Relaxed structures from a DFT study of an adatom of H on free-standing monolayer h-BN

They can include metastable forms and reference structures, such as a clean host or a free molecule. Learned potentials proposed many of the starting structures, and made any amorphous part.

A slab (B81HN81, net moment 1 μB), relaxed in HSE06:
163
Lattice="22.4557 0 0 -11.2278 19.4472 0 0 0 16" pbc="T T F"
B 3.744 6.484 0.049
N -1.247 7.925 0.045
N 1.248 7.925 0.041
N 3.744 7.925 0.041
N 6.239 7.925 0.046
B -4.989 8.645 0.05
B -2.494 8.645 0.042
B 0.001 8.645 0.038
B 2.496 8.645 0.037
B 4.991 8.645 0.041
B 7.486 8.645 0.048
N -4.989 10.086 0.041
N -2.494 10.085 0.033
N 0.001 10.085 0.029
N 2.496 10.086 0.031
N 4.991 10.086 0.038
N 7.486 10.086 0.046
N 14.971 10.086 0.049
B -6.237 10.806 0.042
B -3.742 10.806 0.033
B -1.247 10.806 0.028
B 1.248 10.806 0.028
B 3.744 10.806 0.033
B 6.239 10.806 0.042
N -6.237 12.246 0.039
N -3.742 12.246 0.029
N -1.247 12.246 0.023
N 1.248 12.246 0.025
N 3.744 12.246 0.033
N 6.239 12.246 0.044
N 13.724 12.246 0.049
B -7.484 12.967 0.045
B -4.989 12.967 0.033
B -2.494 12.967 0.025
B 0.001 12.967 0.025
B 2.496 12.967 0.031
B 4.991 12.967 0.041
N -7.484 14.407 0.047
N -4.989 14.407 0.034
N -2.494 14.407 0.027
N 0.001 14.407 0.027
N 2.496 14.407 0.035
N 4.991 14.407 0.047
B -6.237 15.127 0.043
B -3.742 15.127 0.032
B -1.247 15.127 0.029
B 1.248 15.127 0.035
B 3.744 15.127 0.045
N -6.237 16.568 0.048
N -3.742 16.568 0.038
N -1.247 16.568 0.036
N 1.248 16.568 0.043
B -4.989 17.288 0.045
B -2.494 17.288 0.04
B 0.001 17.288 0.043
N -2.494 18.729 0.047
B 0.001 0.002 0.08
B 2.496 0.002 0.07
B 4.991 0.002 0.058
B 7.486 0.002 0.051
B 9.981 0.002 0.052
B 12.476 0.002 0.06
B 14.971 0.002 0.071
B 17.466 0.002 0.081
B 19.962 0.002 0.084
N 0.001 1.442 0.081
N 2.496 1.442 0.071
N 4.991 1.442 0.061
N 7.486 1.442 0.056
N 9.981 1.442 0.059
N 12.476 1.442 0.067
N 14.971 1.442 0.077
N 17.466 1.442 0.084
N 19.962 1.442 0.086
B -1.247 2.163 0.082
B 1.248 2.163 0.074
B 3.744 2.163 0.065
B 6.239 2.163 0.058
B 8.734 2.163 0.058
B 11.229 2.163 0.064
B 13.724 2.163 0.073
B 16.219 2.163 0.081
B 18.714 2.163 0.085
N -1.247 3.603 0.077
N 1.248 3.603 0.069
N 3.744 3.603 0.062
N 6.239 3.603 0.058
N 8.734 3.603 0.06
N 11.229 3.603 0.067
N 13.724 3.603 0.075
N 16.219 3.603 0.08
N 18.714 3.603 0.081
B -2.494 4.323 0.075
B 0.001 4.323 0.069
B 2.496 4.323 0.062
B 4.991 4.323 0.057
B 7.486 4.323 0.058
B 9.981 4.323 0.063
B 12.476 4.323 0.07
B 14.971 4.323 0.076
B 17.466 4.323 0.078
N -2.494 5.764 0.065
N 0.001 5.764 0.059
N 2.496 5.764 0.054
N 4.991 5.764 0.052
N 7.486 5.764 0.055
N 9.981 5.764 0.061
N 12.476 5.764 0.067
N 14.971 5.764 0.071
N 17.466 5.764 0.07
B -3.742 6.484 0.062
B -1.247 6.484 0.056
B 1.248 6.484 0.051
B 6.239 6.484 0.051
B 8.734 6.484 0.056
B 11.229 6.484 0.062
B 13.724 6.484 0.066
B 16.219 6.484 0.066
N -3.742 7.925 0.051
N 8.734 7.925 0.053
N 11.229 7.925 0.059
N 13.724 7.925 0.06
N 16.219 7.925 0.057
B 9.981 8.645 0.055
B 12.476 8.645 0.057
B 14.971 8.645 0.055
N 9.981 10.086 0.053
N 12.476 10.086 0.054
B 8.734 10.806 0.05
B 11.229 10.806 0.053
B 13.724 10.806 0.05
N 8.734 12.246 0.052
N 11.229 12.246 0.054
B 7.486 12.967 0.051
B 9.981 12.967 0.056
B 12.476 12.967 0.054
N 7.486 14.407 0.058
N 9.981 14.407 0.062
N 12.476 14.407 0.058
B -8.732 15.127 0.055
B 6.239 15.127 0.057
B 8.734 15.127 0.064
B 11.229 15.127 0.064
N -8.732 16.568 0.061
N 3.744 16.568 0.054
N 6.239 16.568 0.066
N 8.734 16.568 0.073
N 11.229 16.568 0.071
B -9.979 17.288 0.07
B -7.484 17.288 0.057
B 2.496 17.288 0.053
B 4.991 17.288 0.065
B 7.486 17.288 0.074
B 9.981 17.288 0.076
N -9.979 18.729 0.075
N -7.484 18.729 0.062
N -4.989 18.729 0.051
N 0.001 18.729 0.052
N 2.496 18.729 0.062
N 4.991 18.729 0.074
N 7.486 18.729 0.081
N 9.981 18.729 0.082
H 11.09 19.153 3.876

A slab (B81HN81, net moment 1 μB), relaxed in HSE06:
163
Lattice="22.4557 0 0 -11.2278 19.4472 0 0 0 16" pbc="T T F"
B 4.988 -0.001 0.032
B 7.484 0 0.03
B 9.98 0 0.032
B 12.476 0 0.03
B 14.973 -0.001 0.032
N 2.492 1.438 0.042
N 4.988 1.44 0.025
N 7.484 1.44 0.027
N 9.98 1.44 0.029
N 12.476 1.44 0.026
N 14.973 1.44 0.023
N 17.469 1.438 0.04
B 3.741 2.16 0.028
B 6.237 2.16 0.024
B 8.733 2.161 0.028
B 11.228 2.161 0.028
B 13.724 2.16 0.023
B 16.22 2.159 0.025
N 1.245 3.599 0.047
N 3.741 3.6 0.025
N 6.237 3.601 0.024
N 8.733 3.601 0.029
N 11.228 3.601 0.028
N 13.724 3.601 0.022
N 16.22 3.6 0.022
N 18.716 3.599 0.045
B 2.494 4.32 0.033
B 4.989 4.321 0.025
B 7.485 4.321 0.027
B 9.98 4.321 0.029
B 12.476 4.321 0.026
B 14.972 4.321 0.022
B 17.467 4.32 0.03
N -2.495 5.762 0.045
N 0 5.762 0.047
N 2.494 5.761 0.033
N 4.99 5.761 0.028
N 7.485 5.762 0.029
N 9.98 5.762 0.03
N 12.476 5.762 0.027
N 14.971 5.761 0.025
N 17.466 5.761 0.03
B -3.742 6.482 0.037
B -1.247 6.483 0.046
B 1.247 6.482 0.039
B 3.742 6.482 0.031
B 6.237 6.482 0.029
B 8.733 6.482 0.03
B 11.228 6.482 0.029
B 13.723 6.482 0.027
B 16.219 6.482 0.028
N -3.743 7.923 0.038
N -1.247 7.923 0.045
N 1.248 7.923 0.041
N 3.743 7.922 0.035
N 6.238 7.923 0.031
N 8.733 7.923 0.029
N 11.228 7.923 0.028
N 13.723 7.923 0.028
N 16.218 7.922 0.031
B -4.99 8.643 0.036
B -2.495 8.643 0.043
B 0 8.643 0.044
B 2.495 8.643 0.039
B 4.99 8.643 0.033
B 7.485 8.644 0.029
B 9.98 8.644 0.027
B 12.475 8.644 0.027
B 14.971 8.643 0.03
N -4.99 10.084 0.039
N -2.495 10.084 0.046
N 0 10.084 0.047
N 2.495 10.084 0.042
N 4.991 10.084 0.035
N 7.486 10.085 0.028
N 9.98 10.085 0.024
N 12.475 10.085 0.026
N 14.97 10.084 0.032
B -6.238 10.804 0.036
B -3.743 10.804 0.044
B -1.247 10.804 0.048
B 1.248 10.804 0.046
B 3.743 10.804 0.039
B 6.238 10.805 0.032
B 8.733 10.805 0.025
B 11.228 10.805 0.024
B 13.723 10.805 0.029
N -6.238 12.245 0.039
N -3.743 12.244 0.046
N 1.248 12.244 0.048
N 3.743 12.244 0.042
N 6.239 12.246 0.034
N 8.733 12.247 0.025
N 11.228 12.247 0.024
N 13.722 12.246 0.031
B -7.485 12.965 0.038
B -4.99 12.965 0.043
B -2.495 12.965 0.048
B 0 12.965 0.049
B 2.495 12.965 0.046
B 4.99 12.965 0.041
B 7.486 12.967 0.034
B 9.98 12.967 0.027
B 12.475 12.967 0.032
N -7.485 14.405 0.046
N -4.99 14.405 0.045
N -2.495 14.405 0.047
N 0 14.405 0.047
N 2.495 14.405 0.046
N 4.99 14.405 0.048
N 7.486 14.408 0.048
N 9.98 14.409 0.041
N 12.474 14.409 0.046
B -6.237 15.125 0.046
B -3.742 15.126 0.044
B -1.247 15.126 0.045
B 1.248 15.126 0.045
B 3.742 15.125 0.048
N -6.238 16.566 0.046
N -3.743 16.566 0.04
N -1.247 16.566 0.041
N 1.248 16.566 0.04
N 3.743 16.566 0.047
B -4.99 17.286 0.039
B -2.495 17.286 0.038
B 0 17.286 0.038
B 2.495 17.286 0.039
N -7.488 18.726 0.046
N -4.992 18.727 0.032
N -2.495 18.727 0.033
N 0.001 18.727 0.033
N 2.497 18.727 0.032
N 4.994 18.726 0.046
B 2.493 -0.001 0.062
B 17.468 -0.001 0.06
N -0.005 1.436 0.116
N 19.966 1.436 0.114
B -1.248 2.165 0.125
B 1.245 2.159 0.062
B 18.716 2.159 0.06
N -1.247 3.603 0.084
B -2.494 4.322 0.058
B -0.001 4.322 0.059
N -1.247 12.244 0.05
B -8.732 15.126 0.058
B 6.237 15.126 0.06
B 8.733 15.128 0.062
B 11.228 15.128 0.061
N -8.732 16.566 0.084
N 6.237 16.565 0.085
N 8.734 16.573 0.116
N 11.226 16.573 0.115
B -9.977 17.284 0.125
B -7.485 17.285 0.059
B 4.99 17.285 0.059
B 7.482 17.284 0.126
N -9.987 18.725 0.116
N 7.492 18.724 0.115
B 0.009 0.005 0.156
B 19.953 0.004 0.151
B 9.98 17.277 0.154
N 9.98 18.727 0.629
H 9.98 18.727 1.717

A slab (B81HN81, net moment 1 μB), relaxed in HSE06:
163
Lattice="22.4557 0 0 -11.2278 19.4472 0 0 0 16" pbc="T T F"
B -0.002 -0.001 6.166
B 2.494 -0.001 6.172
B 4.989 -0.001 6.175
B 7.484 -0.001 6.175
B 9.979 -0.001 6.172
B 12.474 -0.001 6.167
B 14.969 -0.001 6.162
B 17.464 -0.001 6.16
B 19.959 -0.001 6.162
N -0.002 1.439 6.169
N 2.494 1.439 6.174
N 4.989 1.439 6.177
N 7.484 1.439 6.176
N 9.979 1.439 6.171
N 12.474 1.439 6.166
N 14.969 1.439 6.162
N 17.464 1.439 6.161
N 19.959 1.439 6.164
B 1.246 2.16 6.173
B 3.741 2.16 6.177
B 6.236 2.16 6.177
B 8.731 2.16 6.174
B 11.226 2.16 6.169
B 13.721 2.16 6.164
B 16.216 2.16 6.162
B 18.712 2.16 6.164
B 21.207 2.16 6.168
N -1.249 3.6 6.171
N 1.246 3.6 6.176
N 3.741 3.6 6.179
N 6.236 3.6 6.178
N 8.731 3.6 6.174
N 11.226 3.6 6.169
N 13.721 3.6 6.165
N 16.216 3.6 6.164
N 18.712 3.6 6.166
B -2.497 4.32 6.17
B -0.002 4.32 6.175
B 2.494 4.32 6.178
B 4.989 4.32 6.179
B 7.484 4.32 6.176
B 9.979 4.32 6.171
B 12.474 4.32 6.167
B 14.969 4.32 6.165
B 17.464 4.32 6.166
N -2.497 5.761 6.173
N -0.002 5.761 6.177
N 2.494 5.761 6.18
N 4.989 5.761 6.179
N 7.484 5.761 6.175
N 9.979 5.761 6.17
N 12.474 5.761 6.167
N 14.969 5.761 6.166
N 17.464 5.761 6.168
B -1.249 6.481 6.176
B 1.246 6.481 6.179
B 3.741 6.481 6.179
B 6.236 6.481 6.176
B 8.731 6.481 6.172
B 11.226 6.481 6.168
B 13.721 6.481 6.166
B 16.216 6.481 6.168
B 18.712 6.481 6.172
N -3.744 7.922 6.174
N -1.249 7.922 6.178
N 1.246 7.922 6.18
N 3.741 7.922 6.179
N 6.236 7.922 6.175
N 8.731 7.922 6.17
N 11.226 7.922 6.167
N 13.721 7.922 6.167
N 16.216 7.922 6.169
B -2.497 8.642 6.176
B -0.002 8.642 6.179
B 2.494 8.642 6.179
B 4.989 8.642 6.176
B 7.484 8.642 6.171
B 9.979 8.642 6.167
B 12.474 8.642 6.166
B 14.969 8.642 6.168
B 17.464 8.642 6.172
N -4.992 10.082 6.173
N -2.497 10.082 6.177
N -0.002 10.083 6.179
N 2.494 10.083 6.177
N 4.989 10.083 6.173
N 7.484 10.083 6.168
N 9.979 10.082 6.165
N 12.474 10.082 6.165
N 14.969 10.082 6.168
B -3.744 10.803 6.175
B -1.249 10.803 6.178
B 1.246 10.803 6.178
B 3.741 10.803 6.174
B 6.236 10.803 6.169
B 8.731 10.803 6.165
B 11.226 10.803 6.164
B 13.721 10.803 6.166
B 16.216 10.803 6.171
N -6.239 12.243 6.171
N -3.744 12.243 6.176
N -1.249 12.243 6.177
N 1.246 12.243 6.176
N 3.741 12.243 6.171
N 6.236 12.243 6.166
N 8.731 12.243 6.163
N 11.226 12.243 6.163
N 13.721 12.243 6.166
B -4.992 12.964 6.173
B -2.497 12.964 6.176
B -0.002 12.964 6.176
B 2.494 12.964 6.172
B 4.989 12.964 6.167
B 7.484 12.964 6.163
B 9.979 12.964 6.161
B 12.474 12.964 6.164
B 14.969 12.964 6.168
N -7.487 14.404 6.169
N -4.992 14.404 6.173
N -2.497 14.404 6.176
N -0.002 14.404 6.174
N 2.494 14.404 6.169
N 4.989 14.404 6.164
N 7.484 14.404 6.16
N 9.979 14.404 6.16
N 12.474 14.404 6.163
B -6.239 15.124 6.171
B -3.744 15.124 6.175
B -1.249 15.124 6.174
B 1.246 15.124 6.171
B 3.741 15.124 6.165
B 6.236 15.124 6.161
B 8.731 15.124 6.159
B 11.226 15.124 6.162
B 13.721 15.124 6.166
N -8.734 16.565 6.167
N -6.239 16.565 6.172
N -3.744 16.565 6.175
N -1.249 16.565 6.173
N 1.246 16.565 6.169
N 3.741 16.565 6.163
N 6.236 16.565 6.159
N 8.731 16.565 6.159
N 11.226 16.565 6.162
B -9.982 17.285 6.165
B -7.487 17.285 6.171
B -4.992 17.285 6.174
B -2.497 17.285 6.174
B -0.002 17.285 6.171
B 2.494 17.285 6.165
B 4.989 17.285 6.16
B 7.484 17.285 6.159
B 9.979 17.285 6.161
N -9.982 18.726 6.167
N -7.487 18.726 6.173
N -4.992 18.726 6.175
N -2.497 18.726 6.174
N -0.002 18.726 6.17
N 2.494 18.726 6.164
N 4.989 18.726 6.16
N 7.484 18.726 6.159
N 9.979 18.726 6.162
H 0.323 0.228 9.841

A slab (B81HN81, charge -1), relaxed in HSE06:
163
Lattice="22.4557 0 0 -11.2278 19.4472 0 0 0 16" pbc="T T F"
B 9.977 -0.001 6.938
B 12.475 -0.001 6.937
N 9.978 1.44 6.949
N 12.474 1.44 6.948
B 11.226 2.159 6.949
N -3.743 7.923 6.946
N -1.249 7.924 6.942
N 1.246 7.924 6.941
N 3.74 7.923 6.945
N 6.235 7.923 6.949
B -4.99 8.642 6.941
B -2.495 8.642 6.932
B -0.002 8.642 6.929
B 2.492 8.642 6.932
B 4.987 8.642 6.94
B 7.482 8.644 6.949
N -4.991 10.084 6.928
N -2.496 10.084 6.913
N -0.002 10.084 6.906
N 2.493 10.084 6.911
N 4.988 10.084 6.926
N 7.483 10.084 6.947
N 14.969 10.084 6.949
B -6.239 10.806 6.94
B -3.744 10.804 6.916
B -1.249 10.803 6.903
B 1.246 10.803 6.902
B 3.741 10.804 6.914
B 6.236 10.806 6.937
N -6.239 12.245 6.944
N -3.743 12.244 6.911
N -1.249 12.244 6.894
N 1.246 12.244 6.893
N 3.74 12.244 6.909
N 6.235 12.245 6.941
B -4.992 12.966 6.93
B -2.497 12.965 6.902
B -0.002 12.965 6.892
B 2.494 12.965 6.9
B 4.989 12.966 6.927
N -4.99 14.404 6.939
N -2.496 14.405 6.904
N -0.002 14.405 6.892
N 2.493 14.405 6.902
N 4.987 14.404 6.935
B -3.745 15.126 6.926
B -1.25 15.125 6.901
B 1.246 15.125 6.9
B 3.742 15.126 6.923
N -3.743 16.565 6.938
N -1.249 16.565 6.91
N 1.246 16.565 6.908
N 3.74 16.565 6.935
B -2.498 17.286 6.929
B -0.002 17.286 6.913
B 2.495 17.286 6.927
N -2.497 18.726 6.944
N -0.002 18.726 6.925
N 2.493 18.726 6.941
N 7.482 1.439 6.988
N 14.97 1.439 6.986
B 6.227 2.156 7.029
B 8.727 2.158 6.968
B 13.725 2.158 6.967
B 16.225 2.156 7.027
N 6.234 3.6 7.018
N 8.73 3.6 6.97
N 11.226 3.601 6.954
N 13.722 3.6 6.969
N 16.218 3.6 7.016
B 4.98 4.316 7.03
B 7.478 4.318 6.985
B 9.977 4.32 6.959
B 12.475 4.32 6.959
B 14.974 4.318 6.984
B 17.472 4.316 7.029
N -2.496 5.763 7.001
N -0.002 5.765 7.004
N 2.492 5.763 7.001
N 4.987 5.761 6.99
N 7.482 5.761 6.97
N 9.978 5.762 6.957
N 12.474 5.762 6.956
N 14.97 5.761 6.97
N 17.466 5.761 6.989
B -3.74 6.479 6.978
B -1.247 6.479 6.981
B 1.244 6.479 6.981
B 3.737 6.479 6.978
B 6.232 6.48 6.969
B 8.729 6.481 6.959
B 11.226 6.482 6.955
B 13.724 6.481 6.959
B 16.22 6.48 6.969
N 8.731 7.923 6.953
N 11.226 7.923 6.956
N 13.722 7.923 6.954
N 16.217 7.923 6.95
B 9.978 8.645 6.958
B 12.474 8.645 6.958
B 14.97 8.644 6.95
N 9.979 10.085 6.968
N 12.474 10.085 6.968
B 8.731 10.809 6.966
B 11.226 10.81 6.982
B 13.721 10.809 6.967
N 8.731 12.246 6.985
N 11.226 12.246 7.014
N 13.722 12.246 6.987
B -7.488 12.97 6.976
B 7.484 12.97 6.973
B 9.979 12.975 7.025
B 12.473 12.975 7.026
N -7.485 14.405 6.998
N 7.482 14.405 6.995
B -6.241 15.128 6.978
B 6.238 15.128 6.974
N -6.236 16.564 7.001
N 6.233 16.564 6.997
B -4.995 17.286 6.978
B 4.992 17.286 6.975
N -4.991 18.725 6.999
N 4.988 18.725 6.995
B -3.749 19.445 6.977
B 3.746 19.445 6.974
N 4.987 1.439 7.083
N 17.465 1.439 7.08
B 3.725 2.151 7.145
B 18.727 2.151 7.143
N -1.249 3.605 7.109
N 1.245 3.605 7.11
N 3.739 3.601 7.084
N 18.713 3.601 7.082
B -2.489 4.315 7.063
B -0.002 4.316 7.075
B 2.486 4.315 7.064
N 9.978 14.407 7.078
N 12.474 14.407 7.079
B -8.736 15.135 7.06
B 8.733 15.135 7.058
B 11.226 15.144 7.141
N -8.731 16.565 7.106
N 8.727 16.565 7.104
B -7.492 17.289 7.072
B 7.488 17.289 7.069
N -7.484 18.724 7.108
N 7.48 18.724 7.105
B -6.249 19.443 7.062
B 6.246 19.443 7.059
N 2.494 1.441 7.261
N 19.958 1.441 7.259
B -1.227 2.151 7.255
B 1.224 2.151 7.256
N 11.226 16.565 7.257
B -9.979 17.31 7.253
B 9.976 17.31 7.252
B -8.753 19.433 7.255
B 8.75 19.433 7.252
N -0.002 1.464 7.384
N -9.962 18.715 7.382
N 9.958 18.715 7.381
B 22.454 -0.001 7.866
H 22.453 -0.002 9.108

A slab (B81HN81, charge +1), relaxed in rev-vdW-DF2:
163
Lattice="22.5838 0 0 -11.2919 19.5581 0 0 0 16" pbc="T T F"
N 8.783 3.622 7.14
N 11.292 3.622 7.14
B 7.531 4.348 7.147
B 10.037 4.347 7.134
B 12.544 4.348 7.147
N 7.528 5.795 7.14
N 10.037 5.795 7.13
N 12.546 5.795 7.14
B 8.783 6.519 7.134
B 11.291 6.519 7.134
N 8.783 7.968 7.141
N 11.292 7.968 7.141
B 10.037 8.689 7.148
B 5.027 0.004 7.234
B 7.531 0.002 7.18
B 10.037 0.002 7.162
B 12.543 0.002 7.18
B 15.047 0.004 7.234
N 7.529 1.45 7.168
N 10.037 1.449 7.151
N 12.546 1.45 7.168
N 5.02 1.45 7.219
N 15.054 1.45 7.219
B 3.775 2.18 7.246
B 6.279 2.176 7.183
B 8.784 2.175 7.151
B 11.29 2.175 7.151
B 13.795 2.176 7.183
B 16.299 2.18 7.246
N 3.766 3.623 7.22
N 6.274 3.623 7.168
N 13.8 3.623 7.168
N 16.308 3.623 7.221
B 5.024 4.35 7.183
B 15.05 4.35 7.184
B 2.517 4.352 7.236
B 17.557 4.352 7.237
N -2.51 5.792 7.247
N 0 5.792 7.247
N 2.511 5.795 7.21
N 5.02 5.795 7.169
N 15.055 5.795 7.169
N 17.564 5.795 7.21
B -3.767 6.521 7.216
B -1.255 6.521 7.234
B 1.257 6.521 7.216
B 3.767 6.521 7.182
B 6.276 6.52 7.152
B 13.799 6.52 7.151
B 16.307 6.521 7.182
N -3.764 7.966 7.194
N -1.255 7.965 7.205
N 1.255 7.966 7.194
N 3.765 7.968 7.172
N 6.274 7.968 7.153
N 13.801 7.968 7.152
N 16.31 7.968 7.172
B -5.02 8.693 7.179
B -2.51 8.693 7.192
B 0.001 8.693 7.193
B 2.511 8.693 7.18
B 5.02 8.692 7.164
B 7.529 8.69 7.153
B 12.546 8.69 7.152
B 15.055 8.692 7.163
N -5.019 10.141 7.175
N -2.51 10.14 7.18
N 0 10.14 7.18
N 2.51 10.141 7.176
N 5.019 10.141 7.172
N 7.528 10.14 7.171
N 10.037 10.14 7.171
N 12.546 10.14 7.17
N 15.055 10.141 7.171
B -6.274 10.864 7.178
B -3.764 10.865 7.177
B -1.255 10.866 7.177
B 1.255 10.865 7.177
B 3.764 10.864 7.179
B 6.273 10.862 7.183
B 8.782 10.859 7.186
B 11.292 10.859 7.185
B 13.801 10.862 7.182
N -6.275 12.315 7.192
N -3.765 12.315 7.179
N -1.255 12.314 7.174
N 1.256 12.315 7.179
N 3.766 12.315 7.192
N 6.274 12.313 7.21
N 8.783 12.312 7.222
N 11.292 12.312 7.222
N 13.8 12.313 7.209
B -7.528 13.036 7.214
B -5.019 13.038 7.191
B -2.509 13.039 7.176
B 0 13.039 7.176
B 2.509 13.038 7.191
B 5.018 13.036 7.214
B 7.527 13.029 7.237
B 10.037 13.026 7.248
B 12.548 13.029 7.237
N -7.531 14.489 7.244
N -5.021 14.489 7.203
N -2.51 14.488 7.179
N 0.001 14.488 7.178
N 2.512 14.489 7.202
N 5.022 14.489 7.243
B -6.272 15.211 7.231
B -3.764 15.212 7.191
B -1.255 15.212 7.176
B 1.254 15.212 7.19
B 3.763 15.211 7.23
N -6.276 16.663 7.244
N -3.765 16.662 7.192
N -1.255 16.662 7.175
N 1.256 16.662 7.191
N 3.767 16.663 7.242
B -5.016 17.386 7.214
B -2.509 17.386 7.178
B -0.001 17.386 7.177
B 2.506 17.386 7.212
N -5.018 18.835 7.208
N -2.509 18.835 7.171
N 0 18.835 7.17
N 2.509 18.835 7.207
B 2.53 0.009 7.331
B 17.545 0.009 7.33
N 2.513 1.451 7.306
N 17.562 1.451 7.306
B 1.272 2.187 7.332
B 18.802 2.187 7.333
N -1.255 3.617 7.334
N 1.257 3.622 7.285
N 18.817 3.622 7.285
B -2.514 4.351 7.29
B 0.004 4.351 7.29
N 7.529 14.485 7.284
N 10.037 14.483 7.308
N 12.546 14.485 7.285
B -8.78 15.206 7.288
B 6.271 15.206 7.287
B 8.78 15.19 7.332
B 11.295 15.19 7.333
N -8.787 16.663 7.331
N 6.277 16.663 7.33
B -7.521 17.386 7.287
B 5.012 17.386 7.285
N -7.526 18.836 7.283
N 5.017 18.836 7.281
N 0.005 1.45 7.427
N 20.07 1.45 7.428
B -1.255 2.187 7.406
N 8.784 16.656 7.426
N 11.291 16.656 7.427
B -10.025 17.378 7.404
B 7.516 17.378 7.403
N -10.034 18.837 7.425
N 7.524 18.837 7.425
B 0.062 0.036 7.518
B 20.013 0.036 7.518
B 10.037 17.314 7.518
N 10.037 18.834 7.83
H 10.038 18.835 8.87

A slab (B81HN81, net moment 1 μB), relaxed in r2SCAN+rVV10:
163
Lattice="22.4948 0 0 -11.2474 19.4811 0 0 0 16" pbc="T T F"
B 0.001 0.001 6.705
B 2.501 0.001 6.706
B 5 0.001 6.727
B 7.499 0.001 6.749
B 17.497 0.001 6.742
B 19.996 0.001 6.72
N 0.001 1.445 6.702
N 2.5 1.444 6.704
N 5 1.444 6.721
N 7.499 1.444 6.743
N 17.497 1.444 6.75
N 19.997 1.444 6.727
B -1.249 2.166 6.721
B 1.251 2.166 6.706
B 3.75 2.166 6.713
B 6.25 2.166 6.733
B 18.747 2.166 6.746
N -1.249 3.609 6.736
N 1.251 3.609 6.717
N 3.75 3.609 6.719
N 6.25 3.609 6.736
B 0.001 4.33 6.735
B 2.501 4.33 6.724
B 5 4.33 6.732
B 7.5 4.33 6.75
N 2.501 5.773 6.741
N 5 5.773 6.744
B 3.75 6.495 6.749
N 7.499 14.431 6.747
N 9.999 14.431 6.742
B 6.25 15.153 6.75
B 8.749 15.153 6.737
B 11.249 15.153 6.738
N -8.747 16.596 6.732
N 6.25 16.596 6.743
N 8.749 16.596 6.726
N 11.249 16.596 6.722
B -9.996 17.317 6.717
B -7.497 17.317 6.735
B 7.499 17.318 6.731
B 9.999 17.317 6.717
N -9.996 18.76 6.7
N -7.497 18.761 6.719
N -4.998 18.761 6.743
N 5 18.761 6.75
N 7.499 18.761 6.729
N 9.998 18.76 6.708
B 9.999 0.001 6.764
B 12.498 0.001 6.766
B 14.998 0.001 6.759
N 9.999 1.444 6.761
N 12.498 1.444 6.768
N 14.998 1.444 6.764
B 8.749 2.166 6.753
B 11.249 2.166 6.767
B 13.748 2.166 6.77
B 16.247 2.166 6.763
N 8.749 3.609 6.756
N 11.249 3.609 6.771
N 13.748 3.609 6.779
N 16.247 3.609 6.776
N 18.747 3.609 6.761
B -2.498 4.33 6.759
B 9.999 4.33 6.767
B 12.498 4.33 6.78
B 14.998 4.33 6.785
B 17.497 4.33 6.778
N -2.498 5.773 6.779
N 0.001 5.773 6.755
N 7.499 5.773 6.757
N 9.999 5.773 6.773
N 12.498 5.773 6.788
N 14.998 5.773 6.797
N 17.497 5.773 6.796
B -3.748 6.495 6.797
B -1.248 6.495 6.777
B 1.251 6.495 6.757
B 6.25 6.495 6.755
B 8.749 6.495 6.768
B 11.249 6.495 6.784
B 13.748 6.495 6.797
B 16.247 6.495 6.804
N -3.748 7.938 6.814
N -1.248 7.938 6.797
N 1.251 7.938 6.775
N 3.75 7.938 6.764
N 6.25 7.938 6.764
N 8.749 7.938 6.773
N 11.249 7.938 6.787
N 13.748 7.938 6.804
N 16.248 7.938 6.816
B -4.998 8.659 6.82
B -2.498 8.659 6.813
B 0.001 8.659 6.794
B 2.501 8.659 6.775
B 5 8.659 6.767
B 7.499 8.659 6.769
B 9.999 8.659 6.779
B 12.498 8.659 6.795
B 14.998 8.659 6.812
N -4.998 10.102 6.826
N -2.498 10.102 6.823
N 0.001 10.102 6.806
N 2.501 10.102 6.786
N 5 10.102 6.773
N 7.499 10.102 6.77
N 9.999 10.102 6.776
N 12.498 10.102 6.792
N 14.998 10.102 6.812
B -6.247 10.824 6.818
B -3.748 10.824 6.826
B -1.248 10.824 6.817
B 1.251 10.824 6.798
B 3.75 10.824 6.78
B 6.25 10.824 6.769
B 8.749 10.824 6.769
B 11.249 10.824 6.779
B 13.748 10.824 6.798
N -6.247 12.267 6.81
N -3.748 12.267 6.823
N -1.249 12.267 6.817
N 1.251 12.267 6.799
N 3.75 12.267 6.78
N 6.25 12.267 6.765
N 8.749 12.267 6.761
N 11.249 12.267 6.768
N 13.748 12.267 6.788
B -7.497 12.988 6.791
B -4.998 12.989 6.811
B -2.498 12.989 6.817
B 0.001 12.989 6.806
B 2.501 12.988 6.787
B 5 12.988 6.769
B 7.499 12.988 6.757
B 9.999 12.988 6.757
B 12.498 12.988 6.769
N -7.497 14.432 6.774
N -4.998 14.432 6.796
N -2.498 14.432 6.805
N 0.001 14.432 6.798
N 2.501 14.431 6.781
N 5 14.431 6.762
N 12.498 14.431 6.752
B -8.747 15.153 6.753
B -6.247 15.153 6.776
B -3.748 15.153 6.794
B -1.249 15.153 6.796
B 1.251 15.153 6.785
B 3.75 15.153 6.768
N -6.247 16.596 6.756
N -3.748 16.596 6.776
N -1.249 16.596 6.783
N 1.251 16.596 6.777
N 3.75 16.596 6.761
B -4.998 17.318 6.759
B -2.498 17.318 6.774
B 0.001 17.318 6.776
B 2.501 17.318 6.767
B 5 17.318 6.75
N -2.498 18.761 6.762
N 0.001 18.761 6.769
N 2.501 18.761 6.764
H 0.144 0.049 9.3
